Relaxed crystal structures

Li2Mg3Ga8O16 (Pm), no spin, relaxed in r2SCAN:
{"group": "Pm", "cell": {"a": 5.799, "b": 5.906, "c": 8.367, "beta": 90.02}, "sites": [["Li", "1a", 0, 0, 0], ["Li", "1a", 0.2525, 0, 0.8267], ["Mg", "1a", 0.5677, 0, 0.9733], ["Mg", "1b", 0.039, 0.5, 0.4546], ["Mg", "1b", 0.5421, 0.5, 0.4539], ["Ga", "1a", 0.2923, 0, 0.5473], ["Ga", "1a", 0.7921, 0, 0.3472], ["Ga", "1b", 0.2948, 0.5, 0.842], ["Ga", "1b", 0.7907, 0.5, 0.0672], ["Ga", "2c", 0.2877, 0.251, 0.2002], ["Ga", "2c", 0.7939, 0.2498, 0.7086], ["O", "1a", 0.0251, 0, 0.6874], ["O", "1a", 0.0568, 0, 0.2162], ["O", "1a", 0.5297, 0, 0.2096], ["O", "1a", 0.539, 0, 0.7076], ["O", "1b", 0.0325, 0.5, 0.7042], ["O", "1b", 0.0532, 0.5, 0.2035], ["O", "1b", 0.5273, 0.5, 0.2029], ["O", "1b", 0.5565, 0.5, 0.7045], ["O", "2c", 0.2919, 0.2651, 0.4357], ["O", "2c", 0.2973, 0.2361, 0.9664], ["O", "2c", 0.7882, 0.2605, 0.4711], ["O", "2c", 0.796, 0.2423, 0.9412]]}

Mg5Ga7O15(OH) (P1), no spin, relaxed in r2SCAN:
{"group": "P1", "cell": {"a": 5.848, "b": 5.951, "c": 8.336, "alpha": 90, "beta": 89.71, "gamma": 90.46}, "sites": [["H", "1a", 0.1888, 0.0372, 0.7523], ["Mg", "1a", 0.2546, 0.2527, 0.2502], ["Mg", "1a", 0.7439, 0.2499, 0.25], ["Mg", "1a", 0.7502, 0.7464, 0.7494], ["Mg", "1a", 0.2616, 0.7141, 0.752], ["Ga", "1a", 0.0022, -0.0107, 0.0134], ["Ga", "1a", -0.0014, 0.5044, 0.001], ["Ga", "1a", 0.5005, 0.4995, 0.4924], ["Ga", "1a", 0.4944, -0.0032, 0.4941], ["Ga", "1a", 0.9906, 0.2771, 0.6166], ["Ga", "1a", 0.0001, 0.749, 0.3666], ["Mg", "1a", 0.4999, 0.7516, 0.1324], ["Ga", "1a", 0.5074, 0.2477, 0.8705], ["O", "1a", -0.0007, 0.0104, 0.2437], ["O", "1a", -0.0002, 0.4913, 0.2382], ["O", "1a", -0.0035, 0.5103, 0.7589], ["O", "1a", 0.0214, 1.0112, 0.7501], ["O", "1a", 0.5091, 0.4981, 0.7362], ["O", "1a", 0.4892, 0.9889, 0.7379], ["O", "1a", 0.4965, 0.0158, 0.2693], ["O", "1a", 0.5018, 0.4855, 0.2669], ["O", "1a", 0.235, 0.2472, -0.0014], ["O", "1a", 0.7715, 0.2447, -0.0002], ["O", "1a", 0.7751, 0.7542, 0.9886], ["O", "1a", 0.2261, 0.7507, 0.9893], ["O", "1a", 0.738, 0.7515, 0.5052], ["O", "1a", 0.2612, 0.7453, 0.5059], ["O", "1a", 0.2604, 0.2526, 0.5007], ["O", "1a", 0.7301, 0.2495, 0.4988]]}

Mg4Ga8BO16 (P1), no spin, relaxed in r2SCAN:
{"group": "P1", "cell": {"a": 6.028, "b": 5.948, "c": 8.578, "alpha": 90.45, "beta": 94.11, "gamma": 90.48}, "sites": [["B", "1a", 0.2262, 0.174, 0.8791], ["Mg", "1a", 0.2404, 0.2488, 0.2624], ["Mg", "1a", 0.7368, 0.258, 0.2521], ["Mg", "1a", 0.7846, 0.7442, 0.739], ["Mg", "1a", 0.2934, 0.7442, 0.7554], ["Ga", "1a", 0.9501, 0.9778, 0.0406], ["Ga", "1a", -0.0239, 0.5045, 0.0104], ["Ga", "1a", 0.5143, 0.5048, 0.4948], ["Ga", "1a", 0.5198, -0.0037, 0.4938], ["Ga", "1a", 1.0239, 0.2842, 0.6114], ["Ga", "1a", 0.0068, 0.7433, 0.3762], ["Ga", "1a", 0.4822, 0.748, 0.1389], ["Ga", "1a", 0.5357, 0.2485, 0.8303], ["O", "1a", -0.0152, 0.008, 0.2584], ["O", "1a", -0.0067, 0.491, 0.2412], ["O", "1a", 0.0282, 0.5193, 0.7651], ["O", "1a", 0.0755, 0.0458, 0.7792], ["O", "1a", 0.5414, 0.5191, 0.7216], ["O", "1a", 0.5617, 0.9779, 0.7163], ["O", "1a", 0.4928, 0.0111, 0.264], ["O", "1a", 0.4912, 0.4896, 0.2632], ["O", "1a", 0.1703, 0.221, 0.0273], ["O", "1a", 0.7563, 0.2483, 0.0024], ["O", "1a", 0.7447, 0.7423, 0.9953], ["O", "1a", 0.212, 0.7485, 1.007], ["O", "1a", 0.756, 0.748, 0.497], ["O", "1a", 0.2795, 0.7508, 0.5036], ["O", "1a", 0.2851, 0.2541, 0.4982], ["O", "1a", 0.7459, 0.2559, 0.4934]]}

MgGa2O4 (Imma), relaxed in r2SCANh:
{"group": "Imma", "cell": {"a": 5.796, "b": 5.88, "c": 8.218}, "sites": [["Mg", "4c", 0.25, 0.25, 0.25], ["Ga", "4a", 0, 0, 0], ["Ga", "4e", 0, 0.25, 0.6346], ["O", "8h", 0, 0.0087, 0.2374], ["O", "8i", 0.2358, 0.25, 0.0002]]}
